Relaxed structures: P-3m1 PtSe2(0001) on Fm-3m BaSe(100)

9 cells of PtSe2(0001) on 5 of BaSe(100), with [1-100] along [001]; the film is strained by +2.3% and −1.6% in the plane and −0.3% along its normal. The learned potential PET-MAD placed the film on the substrate, for up to three pairs of terminations. DFT then relaxed up to 6 Å on each side of the interface, with the rest of the substrate held and the rest of the film rigid, and the same atoms of each slab alone.

The interface (30 Ba, 27 Pt and 84 Se atoms), relaxed in r2SCAN+rVV10:
141
Lattice="4.6734 4.6734 0 -14.0203 9.3468 0 0 0 46.08" pbc="T T F"
Se 0.002 0.005 6.688
Ba -2.334 2.341 6.711
Ba 2.339 2.34 6.711
Se -4.672 4.679 6.688
Se 0.002 4.679 6.688
Ba -7.008 7.014 6.711
Ba -2.334 7.014 6.711
Se -9.345 9.352 6.688
Se -4.672 9.352 6.688
Ba -7.008 11.687 6.711
Ba 0.003 0.005 9.941
Se -2.335 2.343 9.946
Se 2.338 2.343 9.946
Ba -4.67 4.679 9.941
Ba 0.003 4.679 9.941
Se -7.009 7.017 9.946
Se -2.335 7.017 9.946
Ba -9.344 9.352 9.941
Ba -4.67 9.352 9.941
Se -7.008 11.69 9.946
Se 0 0 13.261
Ba -2.337 2.337 13.261
Ba 2.337 2.337 13.261
Se -4.673 4.673 13.261
Se 0 4.673 13.261
Ba -7.01 7.01 13.261
Ba -2.337 7.01 13.261
Se -9.347 9.347 13.261
Se -4.673 9.347 13.261
Ba -7.01 11.684 13.261
Ba 0 0 16.566
Se -2.337 2.337 16.566
Se 2.337 2.337 16.566
Ba -4.673 4.673 16.566
Ba 0 4.673 16.566
Se -7.01 7.01 16.566
Se -2.337 7.01 16.566
Ba -9.347 9.347 16.566
Ba -4.673 9.347 16.566
Se -7.01 11.684 16.566
Se 0.003 0.002 19.889
Ba -2.332 2.342 19.867
Se -4.671 4.675 19.89
Se 0.005 4.678 19.888
Ba -7.004 7.014 19.867
Ba -2.336 7.01 19.879
Se -9.344 9.349 19.889
Se -4.668 9.351 19.888
Ba -11.68 11.684 19.875
Ba -7.009 11.686 19.875
Se -2.334 2.348 23.092
Se -6.997 7.012 23.092
Se -2.328 7.018 23.142
Se -11.668 11.684 23.122
Se -7.009 11.698 23.122
Ba -4.686 4.66 23.186
Ba 0.018 4.689 23.172
Ba 4.668 4.674 23.18
Ba -9.345 9.341 23.18
Ba -4.657 9.363 23.172
Se -0.9 3.236 26.227
Se 2.704 4.3 26.215
Se -7.161 4.811 26.211
Se -3.515 5.831 26.229
Se 0.138 6.858 26.211
Se -9.72 7.377 26.215
Se -6.111 8.446 26.227
Se -12.348 9.992 26.222
Se -8.701 11.019 26.221
Pt -2.456 1.701 27.536
Pt 1.183 2.737 27.534
Pt -5.052 4.295 27.526
Pt -1.414 5.335 27.528
Pt -7.646 6.89 27.536
Pt -4.012 7.933 27.528
Pt -10.24 9.486 27.525
Pt -6.61 10.53 27.534
Pt -9.207 13.126 27.525
Se -0.351 1.192 28.812
Se -2.969 3.805 28.818
Se 0.679 4.836 28.808
Se -5.541 6.377 28.819
Se -1.926 7.42 28.826
Se -11.8 7.953 28.823
Se -8.154 8.995 28.812
Se -4.51 10.026 28.808
Se -10.741 11.567 28.823
Se -0.828 3.327 31.479
Se 2.806 4.365 31.479
Se -7.06 4.884 31.479
Se -3.425 5.923 31.479
Se 0.21 6.961 31.479
Se -9.656 7.481 31.479
Se -6.021 8.519 31.479
Se -12.252 10.077 31.479
Se -8.617 11.116 31.479
Pt -2.373 1.784 32.778
Pt 1.262 2.823 32.778
Pt -4.969 4.381 32.778
Pt -1.334 5.419 32.778
Pt -7.565 6.977 32.778
Pt -3.93 8.015 32.778
Pt -10.162 9.573 32.778
Pt -6.527 10.612 32.778
Pt -9.123 13.208 32.778
Se -0.28 1.28 34.073
Se -2.876 3.876 34.073
Se 0.759 4.914 34.073
Se -5.473 6.472 34.073
Se -1.838 7.511 34.073
Se -11.704 8.03 34.073
Se -8.069 9.069 34.073
Se -4.434 10.107 34.073
Se -10.665 11.665 34.073
Se -0.744 3.401 36.765
Se 2.891 4.439 36.765
Se -6.975 4.958 36.765
Se -3.34 5.997 36.765
Se 0.295 7.035 36.765
Se -9.571 7.555 36.765
Se -5.937 8.593 36.765
Se -12.168 10.151 36.765
Se -8.533 11.19 36.765
Pt -2.283 1.861 38.045
Pt 1.352 2.9 38.045
Pt -4.879 4.458 38.045
Pt -1.244 5.496 38.045
Pt -7.476 7.054 38.045
Pt -3.841 8.093 38.045
Pt -10.072 9.651 38.045
Pt -6.437 10.689 38.045
Pt -9.033 13.285 38.045
Se -0.188 1.359 39.346
Se -2.785 3.955 39.346
Se 0.85 4.994 39.346
Se -5.381 6.552 39.346
Se -1.746 7.59 39.346
Se -11.612 8.11 39.346
Se -7.977 9.148 39.346
Se -4.342 10.187 39.346
Se -10.574 11.744 39.346

The strained slab of P-3m1 PtSe2(0001) alone (27 Pt and 54 Se atoms), relaxed in r2SCAN+rVV10:
81
Lattice="4.6734 4.6734 0 -14.0203 9.3468 0 0 0 26.88" pbc="T T F"
Se -0.909 3.242 6.871
Se 2.727 4.281 6.871
Se -7.139 4.799 6.872
Se -3.505 5.839 6.873
Se 0.13 6.877 6.872
Se -9.735 7.395 6.871
Se -6.1 8.433 6.872
Se -12.332 9.992 6.872
Se -8.696 11.031 6.871
Pt -2.449 1.701 8.176
Pt 1.186 2.74 8.176
Pt -5.045 4.297 8.177
Pt -1.41 5.335 8.176
Pt -7.641 6.893 8.177
Pt -4.007 7.933 8.178
Pt -10.237 9.489 8.175
Pt -6.602 10.528 8.176
Pt -9.2 13.124 8.176
Se -0.354 1.2 9.459
Se -2.95 3.796 9.46
Se 0.684 4.835 9.459
Se -5.547 6.392 9.46
Se -1.912 7.43 9.46
Se -11.778 7.95 9.458
Se -8.143 8.989 9.458
Se -4.509 10.027 9.46
Se -10.741 11.584 9.459
Se -0.821 3.336 12.145
Se 2.814 4.374 12.145
Se -7.052 4.894 12.145
Se -3.417 5.932 12.145
Se 0.218 6.971 12.145
Se -9.648 7.49 12.145
Se -6.013 8.529 12.145
Se -12.245 10.086 12.145
Se -8.61 11.125 12.145
Pt -2.365 1.794 13.444
Pt 1.27 2.832 13.444
Pt -4.961 4.39 13.444
Pt -1.326 5.428 13.444
Pt -7.558 6.986 13.444
Pt -3.923 8.025 13.444
Pt -10.154 9.583 13.444
Pt -6.519 10.621 13.444
Pt -9.115 13.217 13.444
Se -0.272 1.289 14.739
Se -2.868 3.885 14.739
Se 0.766 4.924 14.739
Se -5.465 6.482 14.739
Se -1.83 7.52 14.739
Se -11.696 8.04 14.739
Se -8.061 9.078 14.739
Se -4.426 10.116 14.739
Se -10.658 11.674 14.739
Se -0.736 3.41 17.431
Se 2.899 4.448 17.431
Se -6.967 4.968 17.431
Se -3.332 6.006 17.431
Se 0.303 7.045 17.431
Se -9.564 7.564 17.431
Se -5.929 8.603 17.431
Se -12.16 10.16 17.431
Se -8.525 11.199 17.431
Pt -2.275 1.871 18.712
Pt 1.36 2.909 18.712
Pt -4.871 4.467 18.712
Pt -1.236 5.506 18.712
Pt -7.468 7.063 18.712
Pt -3.833 8.102 18.712
Pt -10.064 9.66 18.712
Pt -6.429 10.698 18.712
Pt -9.025 13.295 18.712
Se -0.18 1.368 20.012
Se -2.777 3.965 20.012
Se 0.858 5.003 20.012
Se -5.373 6.561 20.012
Se -1.738 7.599 20.012
Se -11.604 8.119 20.012
Se -7.97 9.157 20.012
Se -4.335 10.196 20.012
Se -10.566 11.754 20.012
